Relaxed structures: Pa-3 ZnSe2(100) on P4/nmm ThOS(001)

2 cells of ZnSe2(100) on 5 of ThOS(001), with [01-1] along [120]; the film is strained by −0.1% and −0.1% in the plane and +0.4% along its normal. The learned potential PET-MAD placed the film on the substrate, for up to three pairs of terminations. DFT then relaxed up to 6 Å on each side of the interface, with the rest of the substrate held and the rest of the film rigid, and the same atoms of each slab alone.

The interface (40 O, 40 S, 64 Se, 40 Th and 32 Zn atoms), relaxed in r2SCAN+rVV10:
216
Lattice="3.9669 7.9338 0 -7.9338 3.9669 0 0 0 64.8" pbc="T T F"
S -5.957 3.97 6.812
S -1.99 3.97 6.812
S 1.977 3.97 6.812
S -1.99 7.937 6.812
S 1.977 7.937 6.812
Th -0.001 1.981 7.941
Th -3.968 5.948 7.941
Th -0.001 5.948 7.941
Th -3.968 9.915 7.941
Th -0.001 9.915 7.941
O -1.981 1.984 9.272
O -7.931 3.967 9.271
O -3.965 3.967 9.271
O 0.002 3.967 9.271
O -5.948 5.951 9.272
O -1.981 5.951 9.272
O 1.986 5.951 9.272
O -3.965 7.934 9.271
O 0.002 7.934 9.271
O -1.981 9.918 9.272
Th -5.95 3.969 10.612
Th -1.983 3.969 10.612
Th 1.984 3.969 10.612
Th -1.983 7.935 10.612
Th 1.984 7.935 10.612
S -3.967 1.983 11.699
S 0 1.983 11.699
S -3.967 5.95 11.699
S 0 5.95 11.699
S -3.967 9.917 11.699
S -5.95 3.967 13.575
S -1.983 3.967 13.575
S 1.983 3.967 13.575
S -1.983 7.934 13.575
S 1.983 7.934 13.575
Th -3.967 1.983 14.663
Th 0 1.983 14.663
Th -3.967 5.95 14.663
Th 0 5.95 14.663
Th -3.967 9.917 14.663
O 0 0 16.014
O -1.983 1.983 16.014
O -3.967 3.967 16.014
O 0 3.967 16.014
O -5.95 5.95 16.014
O -1.983 5.95 16.014
O 1.983 5.95 16.014
O -3.967 7.934 16.014
O 0 7.934 16.014
O -1.983 9.917 16.014
Th -5.95 3.967 17.365
Th -1.983 3.967 17.365
Th 1.983 3.967 17.365
Th -1.983 7.934 17.365
Th 1.983 7.934 17.365
S -3.967 1.983 18.452
S 0 1.983 18.452
S -3.967 5.95 18.452
S 0 5.95 18.452
S -3.967 9.917 18.452
S -5.95 3.967 20.328
S -1.983 3.967 20.328
S 1.983 3.967 20.328
S -1.983 7.934 20.328
S 1.983 7.934 20.328
Th -3.967 1.983 21.416
Th 0 1.983 21.416
Th -3.967 5.95 21.416
Th 0 5.95 21.416
Th -3.967 9.917 21.416
O 0 0 22.767
O -1.983 1.983 22.767
O -3.967 3.967 22.767
O 0 3.967 22.767
O -5.95 5.95 22.767
O -1.983 5.95 22.767
O 1.983 5.95 22.767
O -3.967 7.934 22.767
O 0 7.934 22.767
O -1.983 9.917 22.767
Th -5.95 3.967 24.118
Th -1.983 3.967 24.118
Th 1.983 3.967 24.118
Th -1.983 7.934 24.118
Th 1.983 7.934 24.118
S -3.967 1.983 25.205
S 0 1.983 25.205
S -3.967 5.95 25.205
S 0 5.95 25.205
S -3.967 9.917 25.205
S -5.95 3.967 27.081
S -1.983 3.967 27.081
S 1.983 3.967 27.081
S -1.983 7.934 27.081
S 1.983 7.934 27.081
Th -0.003 1.963 28.167
Th -0.005 5.949 28.16
Th -3.965 5.952 28.163
Th -3.955 9.923 28.168
Th -0.014 9.915 28.176
O -1.998 1.981 29.518
O -3.965 3.962 29.498
O -0.007 3.96 29.478
O -1.986 5.945 29.501
O 1.992 5.944 29.535
O -5.947 5.953 29.47
O -0.008 7.925 29.527
O -3.961 7.959 29.522
O -1.997 9.91 29.529
O -3.968 11.876 29.538
Th -1.991 3.962 30.833
Th 1.974 3.951 30.799
Th -5.92 3.969 30.9
Th -1.97 7.918 30.895
Th 1.961 7.931 30.87
S 0.072 2 31.885
S -3.986 5.97 31.902
S -4.026 2.017 32.002
S -0.044 5.873 31.984
S -3.917 9.889 32.071
Se 1.73 7.846 33.984
Se -5.373 4.786 34.272
Se -1.266 2.068 34.351
Zn -4.339 10.328 34.389
Se -2.315 7.388 34.468
Zn 1.299 2.71 35.361
Se -4.363 8.151 35.484
Se 0.173 4.958 35.553
Zn -0.922 9.169 35.585
Zn -2.269 5.082 35.681
Se -2.43 11.122 35.714
Se -2.785 2.56 36.106
Se 0.841 1.957 37.733
Se 2.344 7.329 37.651
Se -3.558 5.424 37.775
Se -1.151 8.036 37.773
Zn 0.403 5.682 37.958
Zn -1.782 1.878 38.438
Zn -3.665 7.912 38.448
Zn -5.796 3.882 38.523
Se 1.724 3.758 39.01
Se -1.774 4.534 39.073
Se -0.339 9.791 39.13
Se -3.902 10.411 39.054
Se -0.848 1.511 40.879
Se -5.25 4.781 40.874
Se 0.7 6.764 40.874
Se -2.832 7.462 40.879
Zn 1.263 2.925 41.562
Zn -2.702 4.908 41.562
Zn 3.248 6.891 41.562
Zn -0.721 8.876 41.562
Se -6.101 3.054 42.247
Se -0.15 5.037 42.247
Se -2.577 2.357 42.251
Se -4.561 8.307 42.251
Se 0.841 2.058 44.026
Se -3.565 5.332 44.026
Se 2.385 7.316 44.026
Se -1.142 8.008 44.026
Zn -1.706 1.935 44.715
Zn -5.675 3.913 44.713
Zn 0.276 5.896 44.713
Zn -3.689 7.885 44.715
Se 1.692 3.786 45.398
Se -1.837 4.485 45.4
Se -0.292 9.737 45.398
Se -3.82 10.435 45.4
Se -0.848 1.511 47.181
Se -5.25 4.781 47.176
Se 0.7 6.764 47.176
Se -2.832 7.462 47.181
Zn 1.263 2.925 47.864
Zn -2.702 4.908 47.865
Zn 3.248 6.891 47.865
Zn -0.721 8.876 47.864
Se -6.101 3.054 48.55
Se -0.15 5.037 48.55
Se -2.577 2.357 48.553
Se -4.561 8.307 48.553
Se 0.841 2.058 50.329
Se -3.565 5.332 50.329
Se 2.385 7.316 50.329
Se -1.142 8.008 50.329
Zn -1.706 1.935 51.018
Zn -5.675 3.913 51.015
Zn 0.276 5.896 51.015
Zn -3.689 7.885 51.018
Se 1.692 3.786 51.701
Se -1.837 4.485 51.702
Se -0.292 9.737 51.701
Se -3.82 10.435 51.702
Se -0.839 1.5 53.458
Se -5.238 4.788 53.457
Se 0.712 6.772 53.457
Se -2.823 7.45 53.458
Zn 1.259 2.848 54.245
Zn -2.751 4.968 54.245
Zn 3.2 6.951 54.245
Zn -0.725 8.798 54.245
Se -2.596 2.383 54.76
Se -0.162 5.01 54.76
Se -4.58 8.333 54.76
Se -2.145 10.961 54.76
Se 0.901 2.065 56.75
Se -3.506 5.375 56.751
Se 2.444 7.359 56.751
Se -1.082 8.015 56.75
Zn -1.736 2.155 57.074
Zn -5.561 3.724 57.076
Zn 0.39 5.707 57.076
Zn -3.72 8.106 57.074
Se 1.823 3.837 58.043
Se -1.702 4.51 58.041
Se -0.16 9.787 58.043
Se -3.685 10.46 58.041

The strained slab of Pa-3 ZnSe2(100) alone (64 Se and 32 Zn atoms), relaxed in r2SCAN+rVV10:
96
Lattice="3.9669 7.9338 0 -7.9338 3.9669 0 0 0 38.4" pbc="T T F"
Se -0.735 1.53 7.407
Se -5.123 4.776 7.408
Se 0.828 6.759 7.408
Se -2.718 7.48 7.407
Zn -2.748 5.143 8.401
Zn -6.549 6.63 8.4
Zn 3.202 7.126 8.401
Zn -0.598 8.613 8.4
Se -2.546 2.365 8.715
Se -0.121 5.005 8.716
Se -4.529 8.315 8.715
Se -2.105 10.955 8.716
Se 0.818 1.996 10.713
Se -3.601 5.337 10.715
Se 2.349 7.321 10.715
Se -1.165 7.946 10.713
Zn -1.782 1.966 11.224
Zn -5.7 3.8 11.223
Zn 0.25 5.784 11.223
Zn -3.765 7.916 11.224
Se 1.686 3.772 12.01
Se -1.843 4.435 12.013
Se -0.298 9.723 12.01
Se -3.826 10.386 12.013
Se -0.866 1.478 13.789
Se -5.268 4.747 13.784
Se 0.682 6.731 13.784
Se -2.85 7.428 13.789
Zn 1.245 2.892 14.472
Zn -2.72 4.874 14.473
Zn 3.231 6.857 14.473
Zn -0.738 8.842 14.472
Se -2.595 2.323 15.162
Se -0.168 5.004 15.158
Se -4.579 8.274 15.162
Se -2.151 10.954 15.158
Se 0.824 2.024 16.937
Se -3.583 5.298 16.937
Se 2.368 7.282 16.937
Se -1.16 7.975 16.937
Zn -1.723 1.901 17.626
Zn -5.692 3.879 17.623
Zn 0.258 5.862 17.623
Zn -3.707 7.852 17.626
Se 1.674 3.753 18.309
Se -1.855 4.451 18.31
Se -0.31 9.703 18.309
Se -3.838 10.401 18.31
Se -0.866 1.478 20.091
Se -5.268 4.747 20.087
Se 0.682 6.731 20.087
Se -2.85 7.428 20.091
Zn 1.245 2.892 20.775
Zn -2.72 4.874 20.775
Zn 3.231 6.857 20.775
Zn -0.738 8.842 20.775
Se -2.595 2.323 21.464
Se -0.168 5.004 21.46
Se -4.579 8.274 21.464
Se -2.151 10.954 21.46
Se 0.824 2.024 23.239
Se -3.583 5.298 23.239
Se 2.368 7.282 23.239
Se -1.16 7.975 23.239
Zn -1.723 1.901 23.928
Zn -5.692 3.879 23.925
Zn 0.258 5.862 23.925
Zn -3.707 7.852 23.928
Se 1.674 3.753 24.611
Se -1.855 4.451 24.612
Se -0.31 9.703 24.611
Se -3.838 10.401 24.612
Se -0.857 1.466 26.369
Se -5.256 4.755 26.367
Se 0.694 6.738 26.367
Se -2.84 7.416 26.369
Zn 1.241 2.814 27.155
Zn -2.768 4.934 27.155
Zn 3.182 6.918 27.155
Zn -0.742 8.764 27.155
Se -2.614 2.349 27.671
Se -0.18 4.976 27.671
Se -4.598 8.299 27.671
Se -2.163 10.927 27.671
Se 0.884 2.031 29.661
Se -3.524 5.342 29.661
Se 2.427 7.325 29.661
Se -1.1 7.981 29.661
Zn -1.754 2.122 29.984
Zn -5.578 3.69 29.987
Zn 0.372 5.674 29.987
Zn -3.738 8.072 29.984
Se 1.806 3.803 30.953
Se -1.72 4.476 30.952
Se -0.178 9.754 30.953
Se -3.703 10.426 30.952
